Computed properties of CsNaPo (P4/nmm)

The starting structure is a guess, made by putting other elements into another crystal's structure, with its cell estimated from like compounds, by learned potentials and a fit to DFT's volumes.

HSE06: hybrid DFT (VASP), gave the structure
r2SCAN: meta-GGA DFT (VASP), relaxed for itself
r2SCAN+SOC: meta-GGA DFT (VASP), at the HSE06 geometry

Computing times, on virtual CPUs of a shared AMD EPYC server
Method | k-points | One run
HSE06 (VASP) | 3×3×2 | 7.2 min on 2 CPUs
r2SCAN (VASP) | 5×5×3 | 4 min on 1 CPU
r2SCAN+SOC (VASP) | 5×5×3 | 5.9 min on 6 CPUs
mBEEF (VASP) | 5×5×3 | 3.6 min on 1 CPU
Hartree-Fock (VASP) | 3×3×2 | 5.8 min on 2 CPUs
HSE06+BSE (VASP) | 6×6×3 | 28 min on 16 CPUs
One run is the wall time to compute the 6-atom cell from scratch, at fixed geometry with those k-points, plus any analysis of its bands, orbitals and charges, which differs between methods. Semilocal runs correct the energies, forces and stresses of HSE06 (VASP) for a coarse k-mesh, and a single run's time leaves them out. The time of a method with +BSE in its name includes its semilocal bands and screening, but not the run whose gap it borrows.

Spin-orbit coupling splits the 6p bands of Po by 2 eV or more, so the gaps, masses and densities of states of a method without it are rough. Optical values are for the mean permittivity over polarisations, from direct transitions, broadened by 0.1 eV or more, and lack excitons, local fields and phonons. They have a k-mesh of their own (12×12×8), which can leave them a few per cent off. For HSE06 they come from its own bands, often on a coarser mesh. The onset of absorption is not the band gap. In tests on known crystals, it was typically 23% too low in PBEsol and 8% too low in r2SCAN, but 9% too high with the hybrid HSE06. In tests on transparent crystals, the index at 589 nm was typically 11% too high in PBEsol and 6% too high in r2SCAN, and 3 or 4% off with the hybrid HSE06. The HSE06 k-mesh is coarse, which can put its gap about 0.05 eV off.

{"space_group": "P4/nmm (No. 129, origin choice 1)", "abc_angstrom": [5.459, 5.459, 8.782], "angles": [90, 90, 90], "sites": [["Na", "2a", 0, 0, 0], ["Cs", "2c", 0.5, 0, 0.3405], ["Po", "2c", 0, 0.5, 0.202]]}

Band gap (eV): HSE06 gives 2.05, r2SCAN gives 1.91, r2SCAN+SOC gives 1.28
Formation energy (eV/atom): HSE06 gives −1.036, r2SCAN gives −1.113
Volume per atom (Å³): HSE06 gives 43.61, r2SCAN gives 43.30
Onset of strong absorption (10 per μm), in eV: HSE06 gives 3.23, r2SCAN gives 3.02
Reflectance at 589 nm (%): HSE06 gives 17.0, r2SCAN gives 18.7
Refractive index at 589 nm: HSE06 gives 2.40, r2SCAN gives 2.51

In HSE06 the gap is indirect; the valence edge is mainly Po p; the conduction edge is mainly Po s, Na s and Cs s. Hartree-Fock typically makes a semiconductor's gap 5.9 eV too wide. Hartree-Fock in the program VASP disagrees on the band gap, giving 7.11 eV.

At 0 K, PBEsol in the program VASP finds no imaginary vibration at the zone centre.